Relaxed point defects in Ag2HgGeSe2S2 (C2)

Each is one defect in a periodic cell, named by the atoms that it adds and removes. Nearby atoms may have rearranged, and its site needn't be the most stable one. Unless it was free, the lattice is the bulk crystal's, which may come from another functional.

One interstitial Ge atom (Ag12Ge7Hg6S12Se12, charge +4), relaxed in r2SCAN+rVV10:
49
Lattice="3.9668 -8.5301 5.2392 3.9668 8.5301 5.2392 -5.0442 0 10.3666" pbc="T T T"
S 0.43 -1.47 1.936
Ag 1.528 3.144 3.573
Ag 1.549 -2.416 3.855
Se -0.366 1.269 4.216
Hg 3.951 5.366 5.238
Hg 3.959 -5.937 5.256
Hg 3.968 -0.444 5.253
Se 1.781 4.1 6.009
Se 1.772 -1.461 6.22
Ag -0.239 0.361 6.643
S 4.571 -4.082 6.993
S 4.525 1.564 7.002
S -1.951 -1.313 7.367
Ge 2.807 2.752 7.622
Ge 2.712 8.402 7.724
Ge 2.791 -2.999 7.762
S 1.108 -4.195 8.592
S 1.092 1.502 8.566
Ag -1.216 2.741 8.571
Ag 5.687 0.238 8.687
Ag -0.84 -2.778 9.046
Se 3.706 -1.526 9.431
Se -2.96 1.164 9.694
Se 3.335 4.022 9.688
Hg 1.464 -6.133 10.448
Hg 1.43 -1.12 10.418
Ge 1.446 2.773 10.418
Hg 1.424 6.404 10.427
Se -0.446 4.023 11.149
Se 5.829 1.161 11.163
Se -0.843 -1.567 11.394
Ag 3.736 -2.759 11.75
Ag -2.796 0.206 12.159
S 1.801 -4.182 12.259
S 1.791 1.497 12.27
Ag 4.083 2.709 12.325
Ge 0.095 -3.005 13.079
Ge 0.169 8.409 13.129
Ge 0.078 2.749 13.22
S 4.837 -1.331 13.47
S -1.675 -4.101 13.848
S -1.63 1.545 13.829
Ag 3.139 0.36 14.196
Se 1.104 -1.442 14.606
Se 1.086 4.125 14.817
Se 3.263 1.269 16.62
Ag 1.341 -2.389 16.971
Ag 1.387 3.155 17.235
S 2.445 -1.459 18.906

One interstitial Ge atom (Ag12Ge7Hg6S12Se12, charge +2), relaxed in r2SCAN+rVV10:
49
Lattice="3.9668 -8.5301 5.2392 3.9668 8.5301 5.2392 -5.0442 0 10.3666" pbc="T T T"
S 0.507 -1.276 1.84
Ge -1.161 -0.006 2.555
Ag 1.596 3.259 3.636
Ag 1.7 -2.387 3.675
Se -0.268 1.343 4.288
Hg 3.635 -0.389 5.231
Hg 3.937 5.339 5.32
Hg 3.871 -5.788 5.388
Se 1.803 4.067 6.12
Se 1.606 -1.682 6.214
Ag -0.125 0.394 6.724
S 4.467 1.4 7.031
S 4.537 -3.945 7.099
S -2.148 -1.087 7.096
Ge 2.769 2.614 7.756
Ge 2.712 -2.959 7.909
Ge -3.796 0.09 8.125
Ag -1.064 -2.911 8.351
S 1.023 -4.222 8.631
S 0.991 1.536 8.583
Ag 5.484 0.304 8.982
Ag -0.926 3.134 8.973
Se 3.735 4.092 9.402
Se 3.586 -1.55 9.624
Se -2.924 1.475 9.771
Hg 1.344 -0.416 10.378
Hg 1.563 -6.022 10.508
Hg 1.478 4.372 10.461
Se -0.73 -1.83 11.057
Se 5.756 1.345 11.361
Se -0.798 4.066 11.493
Ag -2.369 0.005 11.924
Ag 3.871 -2.647 12.018
Ag 3.866 3.218 11.957
S 1.871 1.606 12.203
S 1.927 -4.193 12.371
Ge 0.111 -3.031 12.947
Ge 0.12 2.595 13.172
Ag 2.869 -0.245 13.429
S -1.638 -4.203 13.679
S 5.092 -1.344 13.785
S -1.683 1.479 13.776
Se 0.829 -1.496 14.637
Se 1.022 4.094 14.781
Ge 3.945 -1.345 15.93
Se 3.369 1.146 16.523
Ag 1.404 -2.265 17.105
Ag 1.356 2.974 17.118
S 2.423 -1.232 19.1

One interstitial Ge atom (Ag12Ge7Hg6S12Se12, charge +3, atomic moments summing to 0.7 μB), relaxed in r2SCAN+rVV10:
49
Lattice="3.9668 -8.5301 5.2392 3.9668 8.5301 5.2392 -5.0442 0 10.3666" pbc="T T T"
S 0.452 -1.387 1.922
Ag 1.581 3.237 3.613
Ag 1.477 -2.547 3.799
Se -0.374 1.353 4.168
Hg 3.96 5.423 5.239
Hg 3.964 -6.02 5.251
Hg 3.966 -0.466 5.251
Se 1.796 4.17 6.041
Se 1.768 -1.524 6.159
Ag -0.205 0.361 6.527
S 4.532 -4.124 6.987
S 4.526 1.562 6.978
S -1.95 -1.27 7.246
Ge 2.791 2.739 7.619
Ge 2.756 -3.028 7.742
Ge 2.693 8.413 7.756
S 1.101 1.406 8.427
S 1.039 -4.173 8.578
Ag -1.07 2.797 8.607
Ag 5.647 0.305 8.748
Ag -0.878 -2.659 8.988
Se 3.695 -1.555 9.404
Se -2.904 1.2 9.63
Se 3.401 4.029 9.651
Hg 1.46 -6.088 10.447
Hg 1.432 -1.121 10.416
Ge 1.441 2.654 10.42
Hg 1.436 6.007 10.425
Se 5.78 1.197 11.217
Se -0.521 4.038 11.2
Se -0.831 -1.595 11.419
Ag 3.776 -2.639 11.811
Ag -2.748 0.287 12.089
S 1.868 -4.163 12.276
Ag 3.946 2.745 12.316
S 1.773 1.395 12.41
Ge 0.126 -3.036 13.098
Ge 0.19 8.416 13.09
Ge 0.088 2.735 13.226
S 4.842 -1.286 13.589
S -1.642 -4.141 13.851
S -1.64 1.551 13.859
Ag 3.105 0.359 14.304
Se 1.106 -1.508 14.666
Se 1.082 4.182 14.788
Se 3.265 1.345 16.665
Ag 1.409 -2.523 17.023
Ag 1.319 3.238 17.206
S 2.431 -1.387 18.916

S in place of one Ag atom (Ag11Ge6Hg6S13Se12, charge +1), loosely relaxed in r2SCAN+rVV10:
48
Lattice="3.9668 -8.5301 5.2392 3.9668 8.5301 5.2392 -5.0442 0 10.3666" pbc="T T T"
S 0.342 -1.223 1.618
Ag 1.552 -2.37 3.491
Ag 1.781 3.027 3.655
Se -0.34 1.315 4.255
Hg 3.375 -5.574 5.302
Se 1.855 -1.613 6.07
Se 1.75 4.048 6.13
Ag -0.037 0.313 6.668
S -1.929 -1.311 7.138
S 4.48 1.527 7.06
S 4.444 -4.213 7.196
Ge 2.73 2.66 7.834
Ge 2.719 -2.958 7.872
S 0.941 -4.104 8.579
S 1.034 1.438 8.594
Ag 5.535 0.173 8.815
Ag -0.848 -2.359 9.105
Ag -1.09 2.727 9.108
Se 3.697 4.208 9.413
Se 3.668 -1.634 9.603
Se -3.427 1.298 9.558
Hg 1.487 -5.951 10.41
Hg 1.589 5.317 10.525
Hg 1.577 -0.352 10.55
Se 5.593 1.196 11.286
Se -0.548 4.048 11.311
Se -0.557 -1.505 11.511
S -3.282 0.179 11.54
Ag 3.924 3.33 11.856
Ag 3.777 -2.638 12.056
S 2.148 1.568 12.312
S 1.999 -4.363 12.492
Ge 0.158 8.255 12.933
Ge 0.351 2.635 13.03
Ge 0.302 -3.037 13.086
Ge 6.543 -0.025 13.091
S -1.626 -4.075 13.623
S -1.397 1.445 13.627
S 4.969 -1.38 13.834
Ag 2.967 0.135 14.134
Se 1.208 4.162 14.675
Se 1.111 -1.672 14.866
Hg -1.152 4.875 15.361
Hg -1.079 -0.318 15.521
Se 3.333 1.24 16.521
Ag 1.382 3.072 17.041
Ag 1.427 -2.786 17.219
S 2.423 -1.415 19.006

S in place of one Ge atom (Ag12Ge5Hg6S13Se12, charge +2), loosely relaxed in r2SCAN+rVV10:
48
Lattice="3.9668 -8.5301 5.2392 3.9668 8.5301 5.2392 -5.0442 0 10.3666" pbc="T T T"
S 0.487 -1.344 1.844
Ag 1.683 3.217 3.782
Ag 1.617 -2.305 3.856
Se -0.325 1.294 4.213
Hg 3.708 -6.179 4.949
Hg 3.743 -0.339 5.207
Hg 3.941 5.306 5.252
Se 1.572 -1.382 6.21
Se 1.776 4.132 6.195
Ag -0.164 0.544 6.688
S -1.949 -1.293 7.072
S 4.441 1.514 7.058
S 4.302 -4.295 7.198
S 2.752 -3.148 7.814
Ge 2.681 8.302 7.82
Ge 2.733 2.692 7.858
S 1.183 -4.222 8.536
S 1.037 1.457 8.624
Ag -0.89 -2.781 8.772
Ag 5.6 0.392 8.925
Ag -0.948 2.919 8.867
Se 3.764 -1.546 9.424
Se -3.013 1.253 9.49
Se 3.655 4.163 9.508
Hg 1.64 -0.424 10.532
Hg 1.507 5.339 10.46
Hg 1.613 -6.151 10.731
Se -0.578 -1.65 11.204
Se -0.664 4.084 11.244
Se 5.642 1.215 11.393
Ag 3.773 -2.4 11.84
Ag -2.526 0.117 11.829
Ag 3.817 3.283 11.951
S 2.002 1.543 12.312
S 1.981 -4.129 12.39
Ge 0.152 -3.005 13.048
Ge 0.197 2.677 12.983
Ge 0.177 8.298 13.012
S -1.59 1.521 13.649
S -1.689 -4.099 13.711
S 4.902 -1.366 13.813
Ag 2.886 0.119 14.139
Se 1.049 4.101 14.717
Se 0.899 -1.578 14.831
Se 3.32 1.212 16.516
Ag 1.401 3.015 17.117
Ag 1.271 -2.779 17.17
S 2.356 -1.373 18.938

S in place of one Ge atom (Ag12Ge5Hg6S13Se12, charge +1, atomic moments summing to 0.7 μB), relaxed in r2SCAN+rVV10:
48
Lattice="3.9668 -8.5301 5.2392 3.9668 8.5301 5.2392 -5.0442 0 10.3666" pbc="T T T"
S 0.442 -1.294 1.732
Ag 1.563 -2.32 3.68
Ag 1.769 3.182 3.812
Se -0.306 1.304 4.207
Hg 3.731 -6.122 5.03
Hg 3.754 -0.415 5.211
Hg 3.88 5.292 5.207
Se 1.517 -1.353 6.021
Se 1.747 4.122 6.218
Ag -0.214 0.545 6.691
S -1.973 -1.292 7.107
S 4.43 1.503 7.053
S 4.343 -4.333 7.256
S 2.738 -3.203 7.835
Ge 2.684 8.349 7.816
Ge 2.719 2.671 7.864
S 1.178 -4.298 8.598
S 1.021 1.454 8.635
Ag -0.845 -2.785 8.77
Ag 5.571 0.417 8.948
Ag -0.961 2.948 8.888
Se 3.784 -1.576 9.46
Se -3.019 1.268 9.503
Se 3.668 4.155 9.493
Hg 1.658 -0.44 10.496
Hg 1.537 5.347 10.471
Hg 1.617 -6.176 10.723
Se -0.569 -1.647 11.204
Se -0.642 4.1 11.262
Se 5.634 1.262 11.398
Ag -2.506 0.129 11.837
Ag 3.784 -2.381 11.894
Ag 3.804 3.311 11.959
S 2.009 1.55 12.307
S 1.986 -4.135 12.379
Ge 0.166 -3.012 13.041
Ge 0.214 2.68 12.992
Ge 0.155 8.31 13.031
S -1.665 -4.106 13.71
S -1.535 1.489 13.666
S 4.925 -1.336 13.839
Ag 2.893 0.144 14.145
Se 1.043 4.119 14.723
Se 0.931 -1.6 14.82
Se 3.312 1.223 16.535
Ag 1.365 3.031 17.122
Ag 1.268 -2.806 17.175
S 2.321 -1.357 18.928

Se in place of one Ag atom (Ag11Ge6Hg6S12Se13, charge +1), loosely relaxed in r2SCAN+rVV10:
48
Lattice="3.9668 -8.5301 5.2392 3.9668 8.5301 5.2392 -5.0442 0 10.3666" pbc="T T T"
S 0.336 -1.273 1.686
Ag 1.548 -2.379 3.562
Ag 1.756 3.074 3.678
Se -0.355 1.319 4.254
Hg 3.36 -5.624 5.293
Se 1.845 -1.601 6.102
Se 1.768 4.069 6.148
Ag -0.072 0.331 6.659
S -1.934 -1.324 7.123
S 4.497 1.529 7.051
S 4.444 -4.219 7.17
Ge 2.744 2.652 7.832
Ge 2.722 -2.98 7.872
S 0.942 -4.114 8.588
S 1.047 1.422 8.579
Ag 5.551 0.183 8.809
Ag -0.848 -2.361 9.089
Ag -1.023 2.77 9.066
Se -3.394 1.39 9.436
Se 3.691 4.181 9.438
Se 3.678 -1.634 9.584
Hg 1.47 -5.979 10.421
Hg 1.558 -0.396 10.519
Hg 1.573 5.291 10.519
Se 5.588 1.157 11.303
Se -0.579 4.049 11.312
Se -0.567 -1.535 11.508
Se -3.218 0.317 11.599
Ag 3.93 3.296 11.881
Ag 3.782 -2.609 12.034
S 2.118 1.55 12.279
S 2.015 -4.347 12.459
Ge 0.165 8.264 12.915
Ge 0.338 2.63 13.012
Ge 0.304 -3.061 13.082
Ge 6.541 -0.065 13.11
S -1.627 -4.08 13.638
S -1.408 1.467 13.689
S 4.945 -1.39 13.856
Ag 2.961 0.155 14.114
Se 1.208 4.15 14.658
Se 1.121 -1.677 14.849
Hg -1.137 4.902 15.366
Hg -1.061 -0.368 15.554
Se 3.302 1.232 16.501
Ag 1.384 3.102 17.041
Ag 1.408 -2.744 17.225
S 2.441 -1.405 19.016

Se in place of one Ge atom (Ag12Ge5Hg6S12Se13, charge +2), relaxed in r2SCAN+rVV10:
48
Lattice="3.9668 -8.5301 5.2392 3.9668 8.5301 5.2392 -5.0442 0 10.3666" pbc="T T T"
S 0.463 -1.341 1.826
Ag 1.652 -2.357 3.776
Ag 1.727 3.214 3.79
Se -0.349 1.325 4.204
Hg 3.806 -6.14 5.127
Hg 3.772 -0.318 5.223
Hg 3.872 5.325 5.252
Se 1.53 -1.332 6.115
Se 1.745 4.087 6.206
Ag -0.178 0.585 6.678
S 4.489 -4.348 7.147
S -1.961 -1.261 7.062
S 4.456 1.503 7.067
Se 2.727 -3.092 7.77
Ge 2.677 8.322 7.82
Ge 2.736 2.662 7.864
S 0.982 -4.225 8.598
S 1.049 1.421 8.628
Ag -1.035 -2.73 8.818
Ag -0.93 2.893 8.842
Ag 5.632 0.418 8.954
Se 3.789 -1.531 9.47
Se -2.992 1.245 9.495
Se 3.682 4.138 9.492
Hg 1.566 5.354 10.473
Hg 1.53 -6.109 10.617
Hg 1.64 -0.437 10.572
Se -0.583 -1.643 11.234
Se -0.611 4.068 11.213
Se 5.652 1.245 11.408
Ag -2.545 0.097 11.846
Ag 3.741 -2.447 11.889
Ag 3.787 3.304 11.941
S 2.013 1.542 12.323
S 1.959 -4.16 12.393
Ge 0.199 2.668 12.98
Ge 0.167 8.328 13.007
Ge 0.145 -3.022 13.059
S -1.583 1.507 13.643
S -1.669 -4.138 13.73
S 4.926 -1.385 13.812
Ag 2.907 0.064 14.102
Se 0.987 4.098 14.739
Se 0.902 -1.575 14.818
Se 3.288 1.197 16.487
Ag 1.393 -2.759 17.128
Ag 1.42 3.015 17.122
S 2.356 -1.354 18.934

Se in place of one Ge atom (Ag12Ge5Hg6S12Se13, charge +1, atomic moments summing to 0.7 μB), relaxed in r2SCAN+rVV10:
48
Lattice="3.9668 -8.5301 5.2392 3.9668 8.5301 5.2392 -5.0442 0 10.3666" pbc="T T T"
S 0.443 -1.325 1.776
Ag 1.611 -2.351 3.7
Ag 1.747 3.2 3.801
Se -0.336 1.331 4.2
Hg 3.833 -6.091 5.167
Hg 3.789 -0.373 5.219
Hg 3.831 5.301 5.226
Se 1.552 -1.382 6.066
Se 1.719 4.085 6.224
Ag -0.206 0.561 6.668
S 4.548 -4.323 7.135
S -1.979 -1.272 7.063
S 4.444 1.488 7.059
Se 2.699 -3.14 7.786
Ge 2.683 8.348 7.818
Ge 2.724 2.649 7.86
S 1.035 1.42 8.622
S 0.921 -4.257 8.654
Ag -1.048 -2.703 8.838
Ag -0.95 2.914 8.834
Ag 5.615 0.431 8.958
Se 3.783 -1.548 9.482
Se -2.987 1.251 9.495
Se 3.694 4.125 9.481
Hg 1.637 -0.436 10.54
Hg 1.578 5.33 10.472
Hg 1.533 -6.122 10.606
Se -0.585 -1.631 11.245
Se -0.601 4.056 11.225
Se 5.667 1.272 11.406
Ag -2.549 0.122 11.848
Ag 3.758 -2.407 11.916
Ag 3.793 3.294 11.939
S 2.007 1.54 12.32
S 1.97 -4.153 12.365
Ge 0.161 -3.028 13.049
Ge 0.202 2.663 12.997
Ge 0.163 8.331 13.016
S -1.649 -4.132 13.735
S -1.562 1.485 13.662
S 4.941 -1.365 13.834
Ag 2.926 0.113 14.114
Se 0.938 -1.583 14.795
Se 0.982 4.094 14.755
Se 3.284 1.208 16.515
Ag 1.428 -2.748 17.118
Ag 1.391 3.021 17.15
S 2.347 -1.346 18.94

Ag in place of one S atom (Ag13Ge6Hg6S11Se12, charge +1), relaxed in r2SCAN+rVV10:
48
Lattice="3.9668 -8.5301 5.2392 3.9668 8.5301 5.2392 -5.0442 0 10.3666" pbc="T T T"
S 0.45 -1.342 1.926
Ag 1.578 -2.712 3.689
Se -0.283 1.423 4.201
Hg 3.665 -0.032 5.156
Hg 3.911 5.331 5.332
Ag 4.145 -3.737 5.782
Se 1.792 3.942 5.973
Se 1.864 -1.697 6.17
Ag 0.006 0.334 6.534
S -1.907 -1.282 7.026
S 4.457 1.526 7.142
Ge 2.685 2.708 7.822
Ge 2.924 -3.127 7.919
Ge 2.68 8.391 7.901
Ag 4.947 -5.003 8.176
S 0.969 1.457 8.513
S 1.041 -4.185 8.56
Ag -0.887 -2.634 8.817
Ag -0.909 3.072 8.767
Ag 5.517 0.202 8.945
Se -2.726 1.163 9.505
Se 3.597 -1.574 9.609
Se 3.574 4.058 9.581
Hg 1.439 -0.326 10.432
Hg 1.491 5.41 10.448
Hg 1.529 -5.936 10.489
Se -0.67 4.075 11.213
Se -0.704 -1.612 11.279
Se 5.72 1.265 11.406
Ag 4.162 -2.626 11.969
Ag -2.549 0.132 12.074
Ag 3.708 3.117 12.077
S 2.025 -4.029 12.311
S 1.824 1.466 12.414
Ge 0.216 -2.957 13.015
Ge 0.266 8.363 12.981
Ge 0.101 2.746 13.051
S -1.445 -4.277 13.729
S -1.836 1.83 13.712
S 4.876 -1.248 13.877
Ag 2.788 0.157 14.297
Se 1.039 4.18 14.726
Se 0.812 -1.61 14.933
Hg -0.988 -6.642 15.681
Se 3.367 1.324 16.572
Ag 1.32 3.085 17.098
Ag 1.436 -2.802 17.3
S 2.467 -1.303 18.99

Ag in place of one S atom (Ag13Ge6Hg6S11Se12, charge +3), loosely relaxed in r2SCAN+rVV10:
48
Lattice="3.9668 -8.5301 5.2392 3.9668 8.5301 5.2392 -5.0442 0 10.3666" pbc="T T T"
S 0.445 -1.35 1.894
Ag 1.562 -2.561 3.753
Se -0.452 1.478 4.151
Ag 1.907 2.694 4.23
Hg 3.841 -6.485 5.09
Hg 3.788 0.029 5.304
Hg 3.906 5.3 5.31
Ag 3.879 -3.284 5.77
Se 1.676 -1.419 6.123
Se 1.755 4.149 6.265
Ag -0.051 0.569 6.557
S -1.925 -1.209 6.999
S 4.504 1.583 7.185
Ge 2.595 -2.884 7.883
Ge 2.728 2.715 7.934
Ge 2.661 8.351 7.863
S 0.919 -4.094 8.645
S 1.074 1.352 8.586
Ag -0.814 2.881 8.624
Ag -1.072 -2.656 8.781
Ag 5.592 0.201 8.945
Se -2.888 1.295 9.394
Se 3.617 -1.525 9.517
Se 3.632 4.11 9.63
Hg 1.379 -6.006 10.54
Hg 1.519 5.418 10.492
Hg 1.551 -0.333 10.698
Se -0.596 3.94 11.091
Se -0.637 -1.688 11.212
Se 5.658 1.237 11.394
Ag -2.649 0.05 11.644
Ag 3.794 -2.408 11.935
Ag 3.87 3.193 12.055
S 1.992 -4.128 12.323
S 2.037 1.492 12.415
Ge 0.204 2.657 12.947
Ge 0.179 -3.047 12.996
Ge 0.2 8.36 12.952
S -1.524 1.338 13.452
S -1.56 -4.245 13.735
S 4.896 -1.341 13.849
Ag 2.833 0.028 14.256
Se 0.976 4.121 14.662
Se 0.778 -1.661 14.878
Se 3.216 1.253 16.528
Ag 1.778 -2.671 17.016
Ag 1.341 3.159 17.034
S 2.444 -1.367 18.974

Ag in place of one S atom (Ag13Ge6Hg6S11Se12, charge -1), loosely relaxed in r2SCAN+rVV10:
48
Lattice="3.9668 -8.5301 5.2392 3.9668 8.5301 5.2392 -5.0442 0 10.3666" pbc="T T T"
S 0.408 -1.391 2.003
Ag 1.582 -2.765 3.815
Se -0.387 1.445 4.255
Hg 3.856 -0.133 5.196
Hg 3.863 5.51 5.169
Ag 3.734 -3.773 5.786
Se 1.856 3.962 5.882
Se 1.905 -1.624 6.224
Ag -0.098 0.225 6.58
S -2.044 -1.386 6.789
S 4.496 1.484 7.192
Ge 2.713 2.71 7.749
Ge 2.827 -3.033 8.183
Ag 4.577 -4.928 8.312
S 0.909 1.567 8.41
S 0.797 -3.996 8.623
Ag -1.015 -2.293 8.849
Ag -1.416 2.715 8.821
Ag 5.556 0.179 9.085
Se -2.647 0.524 9.511
Se 3.587 3.962 9.58
Se 3.432 -1.337 9.767
Hg 1.494 5.404 10.134
Hg 1.349 -5.848 10.38
Hg 1.324 0.027 10.483
Se -0.51 3.926 11.077
Se 6.208 1.461 11.244
Se -0.665 -1.498 11.358
Ag 4.124 -2.71 11.89
Ag 4.144 2.893 12.07
S 2.029 -4.112 12.361
Ag -2.61 0.015 12.414
S 2.016 1.564 12.485
Ge 0.148 8.233 12.861
Ge 0.225 -2.971 13.001
Ge 6.65 -0.008 13.003
Ge 0.231 2.77 13.039
S -1.453 -4.283 13.624
S 4.869 -1.178 13.697
S -1.604 1.768 13.818
Ag 2.784 0.128 14.362
Se 1.045 4.3 14.684
Se 0.911 -1.718 14.934
Hg 0.277 -6.033 16.259
Se 3.264 1.352 16.608
Ag 1.162 3.217 17.024
Ag 1.272 -3.307 17.094
S 2.277 -1.483 18.676

Ag in place of one Se atom (Ag13Ge6Hg6S12Se11, charge +1), loosely relaxed in r2SCAN+rVV10:
48
Lattice="3.9668 -8.5301 5.2392 3.9668 8.5301 5.2392 -5.0442 0 10.3666" pbc="T T T"
S 0.495 -1.214 1.867
Ge -1.202 -0.013 2.785
Ag 1.547 -2.72 3.444
Ag 1.693 3.287 3.722
Ag -0.257 1.459 4.611
Hg 3.87 -6.208 5.171
Hg 3.922 -0.294 5.256
Hg 3.908 5.438 5.349
Se 1.819 -1.75 5.952
Se 1.746 4.093 6.149
S -1.996 -1.314 6.92
Ag 0.105 -0.083 7.022
S 4.354 -4.321 7.146
S 4.475 1.529 7.069
Ge 2.689 -3.001 7.823
Ge 2.729 2.675 7.825
S 0.913 -4.156 8.528
S 0.959 1.547 8.568
Ag -1.046 -2.566 8.817
Ag 5.629 0.271 8.853
Ag -0.951 3.148 8.9
Se 3.58 -1.509 9.446
Se -2.893 1.293 9.418
Se 3.599 4.082 9.532
Hg 1.403 5.287 10.325
Hg 1.454 -0.325 10.498
Hg 1.221 -5.742 10.56
Se -0.698 -1.62 11.282
Se -0.708 4.101 11.316
Se 5.742 1.143 11.366
Ag -2.559 0.278 11.822
Ag 3.867 -2.371 11.871
Ag 3.922 3.039 11.929
S 2.018 -4.054 12.336
S 1.928 1.539 12.32
Ge 0.16 -2.995 13.046
Ge 0.169 2.705 13.041
Ge 0.233 8.36 12.973
S -1.539 -4.255 13.72
S -1.611 1.523 13.725
S 4.99 -1.356 13.784
Ag 2.936 0.045 14.003
Se 0.999 4.167 14.745
Se 1.011 -1.637 14.809
Se 3.277 1.144 16.424
Ag 1.45 3.028 17.059
Ag 1.233 -2.753 17.229
S 2.447 -1.351 18.901

Ag in place of one Se atom (Ag13Ge6Hg6S12Se11, charge -1), loosely relaxed in r2SCAN+rVV10:
48
Lattice="3.9668 -8.5301 5.2392 3.9668 8.5301 5.2392 -5.0442 0 10.3666" pbc="T T T"
S 0.472 -1.482 1.697
Ge -0.987 -0.008 2.639
Ag 1.963 3.535 3.354
Ag 1.469 -2.556 3.658
Ag 0.125 1.63 4.227
Hg 3.721 -6.124 5.055
Hg 3.823 -0.262 5.35
Hg 3.682 5.244 5.265
Se 1.566 3.831 6.034
Se 1.675 -1.572 6.092
Ag -0.205 0.332 6.711
S 4.276 -4.207 7
S -2.049 -1.379 7.144
S 4.432 1.629 7.059
Ge 2.604 -2.978 7.852
Ge 2.634 2.659 7.871
S 1.04 -4.263 8.678
S 0.995 1.404 8.659
Ag 5.551 0.329 8.813
Ag -1.036 2.904 8.81
Ag -0.963 -2.79 8.857
Se 3.637 -1.558 9.462
Se -3.025 1.219 9.511
Se 3.527 4.11 9.539
Hg 1.393 5.51 10.328
Hg 1.573 -0.368 10.591
Hg 1.902 -6.352 10.958
Se -0.646 4.029 11.21
Se -0.636 -1.609 11.265
Se 5.684 1.135 11.313
Ag 3.92 -2.452 11.925
Ag -2.616 0.095 11.873
Ag 3.971 3.154 11.987
S 1.964 -3.987 12.449
S 2.012 1.534 12.369
Ge 0.207 2.669 12.997
Ge 0.106 8.314 13.011
Ge 0.171 -2.911 13.105
S -1.603 -4.12 13.726
S 5.068 -1.234 13.732
S -1.616 1.515 13.65
Ag 3.019 0.16 14.186
Se 0.913 4.136 14.725
Se 0.933 -1.451 14.848
Se 3.283 1.24 16.567
Ag 1.339 -2.796 17.106
Ag 1.454 3.116 17.064
S 2.315 -1.4 18.93

Ag in place of one Se atom (Ag13Ge6Hg6S12Se11, charge -3), loosely relaxed in r2SCAN+rVV10:
48
Lattice="3.9668 -8.5301 5.2392 3.9668 8.5301 5.2392 -5.0442 0 10.3666" pbc="T T T"
Ag 1.392 -2.267 3.6
Ag 1.627 3.093 4.132
Ag 0.322 0.647 4.226
Hg 3.922 -6.041 5.238
Hg 3.99 -0.175 5.352
Se 1.572 -0.912 5.814
Se 1.873 4.262 6.346
S 4.293 7.08 6.758
Ag -0.328 0.737 6.898
S -1.923 -1.261 7.143
S 4.562 1.72 7.146
S 4.475 -4.692 7.35
Ge 2.48 -3.273 7.48
Ge 2.794 2.794 7.984
Ag 5.294 -0.106 8.686
S 0.925 -4.443 8.761
S 1.137 1.539 8.763
Ag -0.952 -2.793 8.899
Ag -1.062 2.854 8.864
Se 3.583 -1.964 9.408
Se -2.996 1.119 9.552
Se 3.652 4.227 9.701
Hg 1.523 5.728 10.27
Hg 2.512 -5.971 10.379
Hg 1.693 -0.573 10.467
Se 5.683 1.135 11.013
Se -0.497 4.153 11.153
Se -0.657 -1.547 11.303
Ag 3.614 -2.624 11.977
Ag 3.961 2.991 12.012
Ag -2.762 0.049 12.094
S 1.976 1.412 12.282
S 1.739 -4.176 12.479
Ge 6.678 -0.014 12.903
Ge 0.24 2.682 12.87
Ge 0.163 8.394 12.922
Ge 0.106 -2.878 13.155
S 4.83 -1.226 13.62
S -1.538 1.565 13.625
S -1.696 -3.954 13.892
Ag 2.927 0.323 14.304
Se 1.055 3.926 14.722
Se 1.008 -1.529 14.937
Hg -1.055 5.307 15.338
Se 3.623 1.428 16.509
Ag 1.156 -3.08 17.093
Ag 1.683 2.988 17.3
S 2.377 -1.434 18.666

Ag in place of one Se atom (Ag13Ge6Hg6S12Se11, charge -2, atomic moments summing to 0.7 μB), relaxed in r2SCAN+rVV10:
48
Lattice="3.9668 -8.5301 5.2392 3.9668 8.5301 5.2392 -5.0442 0 10.3666" pbc="T T T"
S 0.371 -1.477 1.585
Ag 1.44 -2.23 3.693
Ag 1.375 3.021 3.995
Ag 0.431 0.39 4.353
Hg 3.834 -6.047 5.142
Hg 3.942 -0.17 5.285
Se 1.692 -1.206 6.081
Se 1.843 4.22 6.217
Ag -0.316 0.651 7.003
S -1.944 -1.295 7.108
S 4.528 1.699 7.069
S 4.42 -4.483 7.209
Ge 2.598 -3.14 7.721
Ge 2.737 8.449 7.748
Ge 2.777 2.806 7.896
S 0.988 -4.373 8.691
Ag 5.416 0.082 8.705
S 1.138 1.583 8.756
Ag -1.072 2.893 8.833
Ag -0.946 -2.765 8.879
Se 3.637 -1.781 9.487
Se -3.014 1.146 9.567
Se 3.648 4.216 9.623
Hg 2.548 -6.126 10.325
Hg 1.482 5.613 10.263
Hg 1.653 -0.476 10.549
Se 5.677 1.129 11.131
Se -0.565 4.127 11.165
Se -0.663 -1.559 11.274
Ag 3.607 -2.662 11.994
Ag 3.956 3.055 11.967
Ag -2.729 0.057 12.092
S 1.969 1.463 12.323
S 1.734 -4.213 12.39
Ge 0.197 2.688 12.901
Ge 0.175 8.391 12.93
Ge 0.114 -2.918 13.102
S 4.831 -1.282 13.626
S -1.63 1.603 13.659
S -1.712 -3.984 13.816
Ag 2.938 0.289 14.3
Se 1.078 3.959 14.701
Se 0.977 -1.508 14.849
Hg -1.038 5.297 15.387
Se 3.641 1.414 16.493
Ag 1.229 -2.921 17.071
Ag 1.665 2.987 17.217
S 2.383 -1.397 18.739
